Relaxed surfaces of Ba9Nb10O30 (P-1)

Miller indices refer to the conventional cell with roughly a = 9.2 Å, b = 9.2 Å, c = 9.2 Å, alpha = 101.5°, beta = 113.5°, gamma = 90.0°. A slab's termination, or an adsorbate's site, needn't be the most stable one. Unless it was free, the lattice is the bulk crystal's, which may come from another functional.

A (010) slab (18 Ba, 20 Nb and 60 O atoms), relaxed in r2SCAN with the first 49 atoms held:
98
Lattice="9.128 0 0 -3.6455 8.3628 0 0 0 33.1676" pbc="T T F"
O 0.919 3.381 12.351
Ba 3.66 7.563 12.351
O -1.816 4.18 12.793
Nb 2.746 4.178 12.798
O 0.921 8.358 12.794
O 4.571 4.976 13.244
Ba 1.83 0.77 13.287
O 8.222 1.592 13.686
O 1.834 5.771 13.684
Nb 6.415 5.793 13.724
Ba 5.488 2.376 14.13
O -0.889 6.561 14.089
O 5.464 7.369 14.546
O 2.744 3.183 14.575
Nb 0.893 7.363 14.6
Ba -0.01 4.018 15.042
O 2.749 8.159 15.023
O 3.682 0.622 15.445
O 6.39 4.738 15.443
Nb 8.25 0.573 15.489
O 0.902 1.433 15.903
Ba 3.701 5.583 15.925
O 0.965 6.354 16.346
Nb 2.733 2.151 16.366
O 7.308 2.184 16.356
O 4.572 2.981 16.801
O 1.836 3.778 17.246
Nb 6.411 3.812 17.236
O 4.533 7.971 17.256
Ba 5.442 0.38 17.677
O -0.886 4.529 17.7
Nb 0.893 5.39 18.114
O 2.754 1.225 18.16
O 5.462 5.341 18.157
Ba 0.025 1.945 18.56
O 2.748 6.167 18.579
O 6.4 2.779 19.028
Nb 4.605 6.962 19.002
O 0.034 6.956 19.057
Ba 3.655 3.587 19.473
O -2.741 7.764 19.513
Nb 2.729 0.17 19.879
O 7.309 0.192 19.919
O 0.922 4.371 19.917
Ba -1.815 5.193 20.315
O 4.572 0.986 20.358
O 1.831 1.783 20.809
Nb 6.398 1.785 20.804
O 4.577 5.968 20.809
O -1.265 3.544 7.288
O 3.639 4.808 8.36
O 0.753 0.61 8.529
Nb -0.83 4.751 8.538
Ba 7.29 1.298 8.674
O 0.968 5.294 8.762
Ba 2.152 2.68 9.225
O -1.948 6.157 9.171
Nb 2.796 6.084 9.322
O 4.704 2.041 9.359
O 4.513 7.086 9.737
O 1.84 7.784 10.047
Nb -2.775 7.878 10.015
O -0.929 3.586 10.074
O 2.73 0.217 10.563
Ba 5.447 4.396 10.556
Nb 4.574 0.996 10.917
O 2.729 5.2 11.03
O 0.009 0.991 11.083
O 6.418 1.759 11.467
Ba -0.004 6.052 11.517
Nb -0.879 2.573 11.946
O 3.653 2.602 11.885
O -2.718 6.761 11.9
Ba 1.818 6.74 21.219
O -0.882 2.554 21.253
Nb 0.89 3.394 21.644
O 5.489 3.36 21.721
O -0.916 7.554 21.713
Ba 5.486 8.258 22.044
O 2.718 4.199 22.144
O -0.001 4.964 22.503
O 6.418 0.752 22.586
Nb 4.575 4.965 22.676
Ba 3.688 1.573 23.048
O 6.409 5.728 23.059
O 0.951 2.408 23.619
Nb -0.871 6.417 23.579
O 3.659 6.552 23.556
O 0.993 7.208 23.859
O 4.418 3.934 24.257
Nb 2.65 8.228 24.271
Ba 6.922 3.296 24.516
O -1.641 8.133 24.476
Nb 0.755 1.077 24.93
Ba 1.886 4.741 24.859
O 8.076 0.68 25.011
O -0.718 5.328 25.073
O 5.427 1.151 25.208

A (100) slab (18 Ba, 20 Nb and 60 O atoms), relaxed in r2SCAN with the first 44 atoms held:
98
Lattice="9.128 0 0 1.8224 8.9371 0 0 0 32.4684" pbc="T T F"
O 8.224 1.123 12.906
O 6.399 3.356 12.905
O 4.571 5.591 12.906
O 2.743 7.827 12.908
Nb 0.923 0.748 13.739
O 5.489 0.753 13.741
Ba 3.655 2.985 13.748
O 1.835 5.22 13.74
Nb 6.41 5.233 13.773
Ba 9.117 7.436 13.781
O 8.241 4.835 14.529
O 6.389 7.102 14.534
O 2.748 0.375 14.575
O 0.921 2.613 14.569
O 0.011 0.009 15.405
Ba 7.313 2.289 15.424
O 5.461 4.452 15.378
Nb 10.02 4.5 15.423
Ba 3.7 6.697 15.419
Nb 6.414 8.908 15.431
O 4.576 1.868 16.239
O 2.748 4.106 16.238
O 10.092 6.347 16.225
O 8.239 8.613 16.229
Ba 1.837 1.497 17.071
O 9.161 3.701 17.067
Nb 4.604 3.755 17.068
O 5.463 8.231 17.075
Nb 10.02 8.176 17.073
O 8.226 1.127 17.903
O 6.386 3.318 17.913
O 4.532 5.585 17.917
O 2.749 7.826 17.904
Ba 5.489 0.705 18.718
O 3.663 2.985 18.737
Nb 8.21 3.023 18.711
Ba 1.796 5.235 18.723
Nb 4.604 7.432 18.719
O 9.163 7.479 18.764
O 2.753 0.382 19.573
O 0.926 2.619 19.567
O 8.235 4.83 19.608
O 6.384 7.096 19.613
Ba 5.507 4.495 20.361
O 4.427 7.336 7.207
O 7.521 2.403 7.492
Ba 5.596 0.836 8.331
O 3.96 2.842 8.947
Nb 8.339 3.077 8.937
Nb 4.646 7.512 8.924
O 9.05 7.775 8.955
O 2.754 0.371 9.544
O 0.937 2.526 9.504
O 8.142 4.875 9.507
O 6.389 7.087 9.548
O 7.283 2.212 10.308
Nb 2.838 2.309 10.305
O 3.582 6.652 10.303
Nb 8.305 6.78 10.318
Ba 5.454 4.474 10.466
Ba 1.82 8.905 10.454
O 4.538 1.832 11.329
O 2.741 4.052 11.27
O 10 6.339 11.278
O 8.181 8.546 11.336
O 1.815 1.474 12.051
Nb 6.362 1.465 12.111
Ba 9.174 3.762 12.136
Nb 2.708 5.932 12.072
O 7.286 5.952 12.051
Ba 5.51 8.219 12.138
Nb 8.237 6.72 20.348
Ba 10.944 8.932 20.33
Nb 2.781 2.268 20.379
O 7.333 2.257 20.442
O 3.679 6.726 20.449
O 4.597 1.906 21.244
O 2.791 4.118 21.243
O 10.065 6.369 21.249
O 8.26 8.581 21.248
Ba 9.157 3.737 22.004
Ba 5.498 8.218 22.007
O 1.872 1.531 22.114
O 7.349 5.993 22.118
Nb 6.367 1.467 22.177
Nb 2.708 5.937 22.181
O 8.219 1.12 23.025
O 6.398 3.356 23.027
O 4.57 5.589 23.032
O 2.739 7.818 23.035
Nb 0.909 0.738 23.612
O 5.382 0.675 23.588
O 1.741 5.123 23.59
Nb 6.386 5.211 23.614
Ba 3.61 2.944 23.831
Ba 9.079 7.418 23.813
O 1.786 1.458 25.006
O 7.261 5.93 25.01

A (110) slab (18 Ba, 20 Nb and 60 O atoms), relaxed in r2SCAN with the first 40 atoms held:
98
Lattice="9.128 0 0 -1.8231 12.7746 0 0 0 28.5746" pbc="T T F"
O 8.227 4.435 11.975
Nb 2.782 10.795 11.98
O 7.341 10.86 11.983
Ba 1.842 0.261 12.261
O 0.925 6.655 12.267
O 3.667 2.486 12.56
Nb 8.228 2.48 12.562
O 2.71 8.872 12.576
Ba 5.49 4.747 12.834
O 4.561 11.124 12.876
O 8.226 0.529 13.143
Nb 2.782 6.931 13.125
O 7.339 6.889 13.159
O 0.926 2.743 13.438
Ba -0.026 9.132 13.415
O 2.753 4.959 13.727
O 1.839 11.346 13.725
Nb 6.392 11.315 13.708
Ba 5.473 0.802 14.06
O 4.563 7.15 14.05
O 7.317 3.006 14.307
O 6.413 9.401 14.349
Nb 2.769 2.995 14.351
Ba 0.015 5.221 14.599
O -0.897 11.608 14.599
O 2.744 1.04 14.849
Nb 6.388 7.447 14.847
O 1.841 7.435 14.892
O 4.594 3.291 15.149
Ba 3.685 9.639 15.139
O 6.404 5.482 15.471
Nb 0.942 11.901 15.49
O 5.495 11.869 15.474
Ba 0.056 1.31 15.783
O -0.896 7.699 15.76
O 1.818 3.552 16.039
Nb 6.376 3.51 16.074
O 0.931 9.912 16.056
O 2.773 12.092 16.322
Ba 3.667 5.694 16.365
O 3.941 10.482 7.458
O 3.11 5.512 8.736
O 0.162 10.17 8.7
Ba 2.011 12.035 8.697
Nb 4.805 9.693 8.806
O 4.501 7.843 9.032
O 5.704 1.398 9.253
O 6.512 10.449 9.27
Ba 7.325 3.594 9.427
Ba 1.743 7.859 9.684
O 0.081 5.757 9.795
Nb 4.532 5.953 9.757
O 2.914 1.537 9.974
Nb -0.871 10.114 10.227
O 3.647 10.333 10.183
O 4.684 3.898 10.286
O 6.479 5.97 10.346
Ba 5.508 12.599 10.641
Nb 4.58 1.96 10.696
O -0.158 2.021 10.82
O -0.792 8.32 10.789
Ba 1.845 4.02 10.877
O 0.903 10.62 11.154
Nb -0.882 6.342 11.311
O 3.627 6.376 11.384
O 2.82 12.759 11.396
O 6.389 2.243 11.795
O 5.475 7.92 16.605
O 6.451 1.574 16.671
Nb 0.941 7.978 16.651
O 8.22 3.779 16.874
Ba 7.24 10.08 17.088
Nb 4.604 12.401 17.206
O 0.98 6.016 17.261
O -0.043 12.269 17.259
O 2.767 8.201 17.366
O 4.52 10.399 17.813
O 5.599 4.132 17.92
Nb 0.838 4.117 17.965
Ba 7.238 6.384 18.142
O 6.441 12.703 18.146
O 0.164 8.469 18.345
O 0.735 2.179 18.497
Nb 4.523 8.521 18.557
Ba 1.908 10.621 18.655
Nb 1.055 0.348 18.804
O 4.286 6.395 18.944
O 5.285 0.208 18.969
Ba 7.227 2.425 19.24
Nb 4.143 4.452 19.245
O 6.235 8.567 19.163
O -0.346 4.671 19.329
O 2.272 4.484 19.479
Ba 1.661 6.936 19.936
O 3.332 8.886 19.942
Nb 4.008 1.04 19.981
O 0.589 12.699 20.139
O 4.632 2.806 20.232

A (01-1) slab (18 Ba, 20 Nb and 60 O atoms), relaxed in r2SCAN with the first 34 atoms held:
98
Lattice="9.1228 0 0 3.6527 10.95 0 0 0 29.404" pbc="T T F"
Ba 5.431 4.277 12.649
O 4.56 1.522 12.666
O 6.388 6.998 12.663
Ba 7.291 9.735 12.66
O 1.823 0.917 13.342
Nb 6.385 0.912 13.343
Nb 8.238 6.383 13.315
O 4.563 9.125 13.343
O 2.748 3.625 13.376
O 3.679 6.401 13.375
O 8.21 0.308 14.02
Ba 9.143 3.077 13.987
Ba 10.944 8.483 13.996
O 10.019 5.785 14.062
O 6.385 2.437 14.702
Nb 2.725 5.178 14.666
O 7.296 5.173 14.702
O 8.212 7.912 14.702
Nb 4.575 10.645 14.738
O 9.127 10.65 14.702
O 6.404 10.038 15.342
Ba 3.627 1.797 15.417
O 4.561 4.565 15.384
Ba 5.479 7.34 15.408
O 0.9 1.248 16.028
O 3.622 9.422 16.029
O 1.824 3.957 16.062
Nb 6.385 3.961 16.061
O 2.737 6.698 16.061
Nb 8.185 9.44 16.089
O 8.21 3.351 16.738
Ba 9.132 6.088 16.744
O 10.035 8.825 16.741
Ba 7.34 0.596 16.755
O 3.346 5.907 7.98
Ba 3.551 8.523 8.066
O 4.297 3.187 8.154
O 5.177 10.717 8.248
O 6.256 8.254 8.267
Ba 1.638 2.248 8.517
Nb 10.65 5.642 8.625
O 9.276 4.507 9.317
Nb 4.131 4.623 9.28
O 10.216 7.351 9.256
Nb 6.397 9.76 9.305
O 8.271 1.895 9.406
O 11.001 10.004 9.386
Ba 5.614 1.331 9.668
Ba 7.39 6.539 9.891
O 8.261 9.529 9.87
O 6.458 3.968 10.049
O 2.808 0.687 10.541
Nb 8.184 3.322 10.603
O 4.709 6.173 10.591
Nb 10.111 8.88 10.601
O 5.425 8.967 10.719
O 3.642 3.41 10.759
Ba 9.106 0.046 11.265
O 0.912 2.663 11.355
O 11.87 8.266 11.365
O 7.297 2.141 11.997
Nb 2.73 2.163 11.975
O 8.186 4.875 12.037
Nb 4.492 7.551 11.995
O 9.055 7.665 11.956
O 10.037 10.344 11.99
Nb 0.927 2.65 17.422
O 5.44 2.745 17.395
O 6.43 5.486 17.425
Nb 2.775 8.239 17.417
O 7.356 8.18 17.397
O 8.238 10.942 17.408
O 2.719 2.192 18.028
Ba 3.676 4.881 18.146
O 4.552 7.553 18.059
O 11.918 9.797 18.624
O 10.128 4.352 18.694
Nb 4.578 1.548 18.803
O 9.048 1.681 18.822
Nb 6.348 7.022 18.795
O 10.964 7.116 18.863
O 6.296 0.943 19.353
O 8.269 6.562 19.515
Ba 9.183 9.259 19.563
Ba 7.052 3.611 19.693
O 4.453 3.027 19.992
O 5.526 5.868 19.999
Nb 8.629 0.075 20.121
Nb 9.861 5.578 20.105
O 6.222 8.561 20.118
O 3.573 0.423 20.16
Nb 5.834 10.291 20.8
Ba 3.711 7.636 20.941
O 2.332 5.565 21.102
O 9.057 4.339 21.189
O 11.275 9.966 21.225
Ba 2.273 2.861 21.316
O 0.883 0.644 21.438

A (1-11) slab (27 Ba, 30 Nb and 90 O atoms), relaxed in r2SCAN:
147
Lattice="11.5432 0 0 -2.8793 12.5712 0 0 0 31.6462" pbc="T T F"
O -0.038 4.151 7.657
Nb -0.19 5.916 8.489
O -1.347 11.038 8.6
O 7.084 11.033 8.593
O -0.023 1.02 8.839
Nb -0.022 2.887 9.118
O 9.835 6.818 9.108
Ba 2.792 0.618 9.349
Ba 8.708 0.626 9.381
O 1.175 6.733 9.377
O 3.371 8.365 9.546
Nb 8.635 11.077 9.61
Ba -0.019 9.261 10.064
Ba 5.694 9.334 10.138
O 1.473 2.932 10.188
O 10.063 2.885 10.25
O 8.663 9.265 10.223
O 4.239 2.731 10.352
O 7.299 2.8 10.371
Nb 2.76 7.136 10.739
Nb 8.752 7.163 10.772
Ba 5.787 4.998 11.021
O 3.081 5.239 11.009
O 1.229 11.612 11.079
O 4.541 11.67 11.108
O 8.553 5.271 11.167
O -1.537 11.675 11.194
O 7.316 11.705 11.182
Nb 2.955 3.305 11.596
Nb 8.604 3.306 11.648
Ba 5.778 1.207 11.986
O 7.181 7.547 11.951
O 4.296 7.554 12.013
O 1.475 7.8 12.003
O -1.483 7.691 12.067
Ba -0.001 1.313 12.212
O 2.808 1.312 12.151
O 8.72 1.325 12.183
Nb -0.018 11.896 12.526
Nb 5.796 11.89 12.589
O 5.787 9.894 12.872
O 1.492 3.627 13.04
O 4.345 3.628 13.016
O 7.209 3.623 13.041
O -0.031 9.94 12.99
Ba 2.939 9.997 12.97
Ba 8.612 9.959 13.03
O 10.074 3.623 13.073
Nb 5.771 7.91 13.427
Nb -0.014 7.943 13.473
O 5.773 5.94 13.907
O 1.463 12.217 13.923
O 4.337 12.237 13.916
Ba 2.878 5.927 13.983
Ba 8.692 5.932 13.955
O 0.026 5.976 13.956
O -1.44 12.222 14.006
O 7.255 12.25 13.974
Nb 0.015 3.999 14.37
Nb 5.768 3.959 14.433
O 4.317 8.23 14.814
O 7.249 8.227 14.82
O 1.468 8.29 14.849
Ba 8.664 1.914 14.938
O 0.008 1.991 14.918
Ba 2.888 1.956 14.891
O 5.781 1.965 14.905
O -1.434 8.282 14.874
Nb 8.625 12.535 15.444
Nb 2.948 12.557 15.389
O 1.451 4.301 15.823
O 4.32 4.284 15.822
O 7.222 4.301 15.823
O 10.124 4.318 15.824
Ba 0.011 10.587 15.823
O 2.869 10.583 15.788
O 8.696 10.591 15.858
Nb 2.94 8.638 16.202
Nb 8.617 8.617 16.257
O 2.893 6.612 16.728
O 8.664 6.637 16.741
Ba 5.78 6.688 16.708
O 1.433 0.312 16.797
O 4.335 0.321 16.773
O 7.196 0.375 16.826
O 10.127 0.373 16.832
Ba 0.014 6.647 16.755
Nb 8.677 4.643 17.214
Nb 2.886 4.603 17.276
O 1.462 8.952 17.64
O 2.875 2.626 17.691
Ba 0.024 2.676 17.663
Ba 5.752 2.671 17.691
O 8.672 2.662 17.739
O 4.31 8.924 17.672
O 7.228 8.936 17.73
O -1.441 8.957 17.724
Nb 2.916 0.659 18.173
Nb 8.673 0.693 18.219
O 1.41 4.975 18.607
O 4.37 4.979 18.573
O 7.235 4.979 18.605
O 10.1 4.974 18.631
Ba 2.953 11.214 18.616
O 0.053 11.233 18.656
Ba 8.626 11.176 18.676
O 5.778 11.28 18.774
Nb 0.04 9.278 19.121
Nb 5.769 9.284 19.057
Ba 2.903 7.289 19.434
O 0.093 7.29 19.495
O 5.724 7.278 19.463
O 1.427 0.802 19.643
O 4.384 0.911 19.579
O 10.149 1.049 19.633
O 7.264 1.055 19.696
Ba 8.666 7.395 19.66
Nb -0.054 5.298 20.05
Nb 5.84 5.297 19.998
O 5.892 3.331 20.479
O 1.559 9.498 20.452
O 4.25 9.468 20.464
O 7.024 9.504 20.538
O -0.18 3.363 20.637
Ba 8.657 3.604 20.625
O -1.207 9.561 20.567
Nb 5.693 1.44 20.874
Nb 0.141 1.466 20.907
O 7.145 5.803 21.275
O -1.338 5.871 21.294
O 4.381 5.718 21.396
O 2.903 11.908 21.423
O 1.428 5.671 21.459
Ba 5.871 11.84 21.508
Ba 0.041 11.913 21.582
Nb 2.93 10.097 22.037
O 11.074 0.238 22.1
O 1.726 1.869 22.269
Ba 0.109 7.984 22.297
Ba 5.736 7.976 22.265
O 4.61 1.785 22.538
Nb 2.923 5.715 22.529
O 2.924 7.583 22.807
O 1.369 10.136 23.046
O 4.481 10.141 23.054
Nb 3.091 2.686 23.157
O 2.939 4.451 23.989

A (20-1) slab (27 Ba, 30 Nb and 90 O atoms), relaxed in r2SCAN with the first 54 atoms held:
147
Lattice="9.121 0 0 -3.6526 16.4335 0 0 0 29.1813" pbc="T T F"
O 0.905 3.247 12.207
O 3.667 11.431 12.191
Nb -0.889 11.496 12.215
Ba 5.462 1.173 12.441
O -0.917 9.434 12.433
Nb -0.917 7.405 12.657
O 3.64 7.406 12.658
O -2.748 15.619 12.657
O -0.92 5.375 12.884
O 3.642 3.345 13.111
Nb 8.199 3.345 13.111
O 6.377 11.565 13.111
O 8.199 1.316 13.335
Ba 1.82 9.578 13.328
O 6.377 7.503 13.562
Nb 4.518 15.688 13.554
O -0.038 15.753 13.578
Ba 1.837 5.486 13.834
O 4.594 13.692 13.802
O 6.378 3.448 14.015
O -0.035 11.642 14.035
Nb 4.521 11.684 14.003
Ba 1.816 1.418 14.234
O 4.549 9.635 14.245
O -0.011 7.607 14.471
Nb 4.534 7.586 14.503
O 2.743 15.853 14.497
O 4.561 5.572 14.65
Ba -1.787 13.793 14.677
O -0.011 3.552 14.925
Nb 4.537 3.574 14.948
O 2.743 11.738 14.956
O 4.553 1.52 15.151
Ba -1.834 9.737 15.151
O 2.71 7.736 15.346
Nb 0.916 15.9 15.354
O 5.464 15.922 15.377
Ba 7.24 5.681 15.625
O 0.892 13.901 15.652
O 2.71 3.621 15.804
Nb 0.919 11.888 15.798
O 5.464 11.867 15.831
Ba 7.29 1.622 16.068
O 0.904 9.839 16.057
Nb 0.932 7.79 16.298
O 5.488 7.832 16.266
O -0.925 16.026 16.287
O 0.859 5.782 16.5
Ba 3.616 13.988 16.468
O 5.491 3.721 16.724
Nb 0.935 3.786 16.748
O -0.924 11.971 16.74
O 0.907 1.724 16.966
Ba 3.633 9.896 16.974
O -2.004 15.96 7.169
Ba 3.437 8.962 8.047
O -1.213 6.977 8.099
O -2.536 12.998 8.273
Nb -2.859 14.885 8.307
O 1.575 15.178 8.324
O 7.922 2.854 8.551
Ba 3.55 0.804 8.724
O 6.222 9.108 8.83
O 1.692 10.872 8.764
Nb 6.202 11.035 8.804
O 4.539 15.288 8.981
O 1.836 7.196 9.071
Nb 6.422 6.935 9.152
Ba 0.14 13.162 9.202
Ba 0.284 4.974 9.259
O 4.402 11.225 9.277
O 6.369 4.995 9.4
O 1.813 2.814 9.564
Nb 6.445 3.003 9.6
Ba -0.031 9.014 9.644
O 6.266 0.939 9.758
O 4.504 7.168 9.845
Nb 2.604 15.349 9.845
O -1.842 15.311 9.87
O 2.68 13.316 10.149
O 4.506 3.008 10.313
O -1.677 11.235 10.287
Nb 2.605 11.341 10.39
Ba -0.05 1.085 10.545
O 2.77 9.243 10.673
Nb 2.687 7.172 10.797
O 7.223 7.261 10.874
O 0.865 15.451 10.859
O 2.672 5.184 11.063
Nb 2.69 3.146 11.209
Ba 5.279 13.418 11.203
O 7.245 3.119 11.333
O 0.896 11.374 11.337
O 2.73 1.112 11.523
Ba 5.416 9.308 11.614
O 0.892 7.326 11.732
O 3.696 15.576 11.717
Nb -0.88 15.493 11.819
O -0.99 13.494 11.945
Ba 5.426 5.258 11.997
O -0.911 7.919 17.221
Nb -2.778 16.138 17.179
O 1.809 16.142 17.187
O -2.751 14.115 17.409
O 8.218 3.855 17.646
Nb 6.372 12.103 17.61
O 1.791 12.057 17.66
Ba 3.694 1.88 17.815
O 6.403 10.048 17.951
O 4.526 16.2 18.02
O 1.813 7.991 18.099
Nb 6.428 7.99 18.145
Ba 0.103 14.227 18.151
O 6.366 5.991 18.315
O 4.556 12.176 18.508
O 1.801 3.931 18.559
Nb 6.379 3.931 18.573
O 6.421 1.922 18.717
Ba 0.043 10.072 18.983
O -1.909 16.275 19.089
Nb 2.802 16.348 19.077
O 2.742 14.28 19.186
O 4.686 8.209 19.351
Ba 0.028 6.087 19.466
O 4.636 3.948 19.64
O 2.811 10.227 19.577
Nb 2.782 12.255 19.556
O -1.827 12.467 19.613
Nb 2.707 8.073 19.772
O 7.305 8.126 19.873
O 0.931 16.418 19.889
Ba -0.183 2.233 20.042
O 2.895 6.124 20.084
Nb 2.698 4.091 20.237
O 7.318 4.309 20.22
Ba 5.246 14.45 20.294
O 0.902 12.377 20.438
Ba 5.49 10.449 20.546
Nb 2.869 0.058 20.617
O 7.489 0.112 20.613
O 2.651 1.975 20.57
Ba 5.565 6.136 20.838
O 1.313 8.31 20.883
Nb -0.734 13.116 21.027
O 3.847 12.412 21.066
O 1.267 4.233 21.341
O -1.358 14.88 21.656

A (22-1) slab (36 Ba, 40 Nb and 120 O atoms), relaxed in r2SCAN with the first 80 atoms held:
196
Lattice="12.904 0 0 -3.874 16.3828 0 0 0 29.5858" pbc="T T F"
O 2.576 15.366 12.234
Ba 9.028 15.366 12.234
Nb 6.419 1.041 12.404
O -1.943 9.213 12.393
O 4.504 9.177 12.424
O 6.489 3.056 12.528
Ba 0.045 3.053 12.574
Nb 6.414 5.065 12.722
O -1.942 13.28 12.714
O 4.503 13.304 12.751
Ba 0.002 7.125 12.869
O 6.446 7.123 12.875
O 1.904 0.944 13.028
O 8.387 0.969 13.036
Nb 6.435 9.182 13.01
Ba -0.021 11.195 13.244
O 6.47 11.189 13.236
Nb 6.435 13.2 13.324
O 8.386 5.036 13.357
O 1.9 5.068 13.353
Ba 0.001 15.309 13.522
O 6.446 15.264 13.515
Nb 10.318 0.916 13.678
O 1.931 9.107 13.68
O 8.384 9.11 13.682
O 10.32 2.952 13.841
Nb 10.321 4.988 14.003
O 1.93 13.18 14.001
O 8.382 13.177 14
Ba 3.86 6.978 14.159
O 10.32 7.023 14.166
O 5.835 0.836 14.328
O 12.253 0.868 14.324
Nb 10.331 9.087 14.358
O -2.609 11.098 14.446
Ba 3.882 11.092 14.438
O -0.652 4.936 14.645
O 5.831 4.96 14.653
Nb -2.574 13.105 14.672
O -2.585 15.164 14.806
Ba 3.859 15.162 14.813
O -0.642 8.983 14.93
Nb 1.321 0.84 14.959
O 5.804 9.007 14.967
Ba 7.69 2.851 15.108
O 1.247 2.849 15.154
Nb 1.316 4.864 15.278
O -0.643 13.111 15.257
O 5.804 13.074 15.289
O 1.286 6.921 15.448
Ba 7.738 6.921 15.448
O 3.215 0.731 15.638
O 9.672 0.768 15.607
Nb 1.256 8.978 15.618
O 1.325 10.993 15.742
Ba 7.785 10.991 15.788
O 9.672 4.835 15.928
Nb 1.251 13.002 15.937
O 3.213 4.859 15.965
O 1.282 15.061 16.09
Ba 7.743 15.063 16.083
Nb 5.146 0.737 16.224
O 9.644 8.882 16.242
O 3.223 8.906 16.25
O 5.181 2.743 16.45
Ba 11.593 2.75 16.458
Nb 5.145 4.754 16.538
O 3.223 12.974 16.571
O 9.641 13.005 16.567
O 5.156 6.818 16.729
Ba -1.289 6.863 16.737
O 0.642 0.661 16.894
O 7.094 0.665 16.896
Nb 5.154 8.853 16.892
O 5.156 10.89 17.055
O 0.64 4.735 17.215
O 7.092 4.732 17.214
Nb 5.158 12.926 17.217
Ba -1.303 14.916 17.373
O 5.156 14.961 17.381
O 6.769 0.575 7.703
O 12.582 1.275 8.077
O -0.314 5.393 8.38
Ba -2.497 15.7 8.447
O 7.545 3.54 8.649
Nb 7.848 1.633 8.662
Ba 1.243 3.312 8.694
O -0.264 9.527 8.739
Nb 7.91 5.547 9.022
Ba 1.269 7.398 8.997
O 7.596 7.485 8.998
O -0.42 13.717 9.004
O 9.662 1.195 9.09
O 3.089 1.214 9.222
O 7.79 11.448 9.307
Ba 1.391 11.519 9.342
O 9.741 5.377 9.389
Nb 7.926 9.489 9.357
O 3.172 5.35 9.582
Ba 1.332 15.621 9.555
Nb 11.662 1.149 9.685
O 9.762 9.357 9.742
Nb 7.887 13.367 9.672
O 7.783 15.464 9.659
O 3.044 9.275 9.864
O 11.641 3.214 9.987
Nb -1.211 5.275 9.989
O -3.133 13.501 9.98
Ba 5.037 3.276 10.098
O 3.043 13.606 10.194
O -1.206 7.308 10.317
Ba 5.052 7.406 10.345
Nb -1.19 9.364 10.327
O 7.12 1.234 10.408
O 0.614 1.119 10.558
O -1.226 11.394 10.642
O 6.978 5.282 10.72
Nb -1.197 13.395 10.705
O 0.636 5.201 10.865
Ba 5.167 15.413 10.935
O -1.302 15.454 10.971
Nb 2.58 1.116 11.132
O 7.071 9.293 11.075
O 2.554 3.146 11.215
O 0.638 9.311 11.238
Ba 9.163 3.18 11.339
Nb 2.581 5.167 11.444
O 7.035 13.377 11.393
O 0.639 13.349 11.513
O 2.571 7.211 11.628
O 4.542 1.033 11.656
O 10.922 1.036 11.706
Ba 9.143 7.237 11.651
Nb 2.603 9.295 11.711
O 2.551 11.297 11.906
O 10.935 5.13 12.044
O 4.513 5.174 12.045
Ba 9.1 11.277 11.956
Nb 2.623 13.325 12.021
O 0.594 8.771 17.539
Nb 9.019 0.631 17.634
Ba 2.633 2.653 17.63
O 7.07 8.81 17.584
O 8.991 2.651 17.714
Nb 9 4.644 17.921
O 0.649 12.851 17.871
O 7.067 12.908 17.864
Ba 2.551 6.717 18.018
O 9.072 6.73 18
O 4.43 0.541 18.162
O 10.992 0.547 18.225
Nb 9.084 8.791 18.188
Ba 2.471 10.755 18.259
O 8.995 10.782 18.36
O 4.445 4.645 18.478
O 10.989 4.668 18.533
Nb 9.001 12.866 18.58
Nb 0.058 0.569 18.714
O 8.96 14.892 18.692
Ba 2.561 14.989 18.748
O 4.431 8.704 18.812
O 0.002 2.566 18.925
O -1.94 8.69 18.851
Nb 0.068 4.571 19.043
O -1.966 12.79 19.243
O 4.458 12.77 19.193
O 8.418 0.321 19.396
O -0.056 6.607 19.356
O 1.825 0.462 19.525
Ba 6.519 6.572 19.55
Nb 0.079 8.736 19.46
Ba 6.787 2.495 19.723
O 8.423 4.699 19.734
Nb -0.04 12.798 19.65
O 1.841 4.521 19.818
Ba 6.532 10.518 19.779
O -0.02 10.712 19.785
O -0.077 14.77 19.859
Nb 3.862 0.444 19.996
Ba 6.397 14.684 20.043
O 3.769 2.454 20.147
O 8.505 8.581 20.071
O 1.877 8.632 20.154
Nb 3.879 4.449 20.305
O 8.242 12.542 20.309
Ba 10.286 6.531 20.42
O 3.743 6.486 20.485
O 1.865 12.854 20.48
Nb 3.893 8.435 20.666
Ba 10.27 10.636 20.674
O 5.5 0.38 20.778
O 3.872 10.551 20.938
Nb 3.675 12.425 20.937
O 5.517 4.434 21.098
O 5.564 8.449 21.369
O 4.771 13.501 21.874
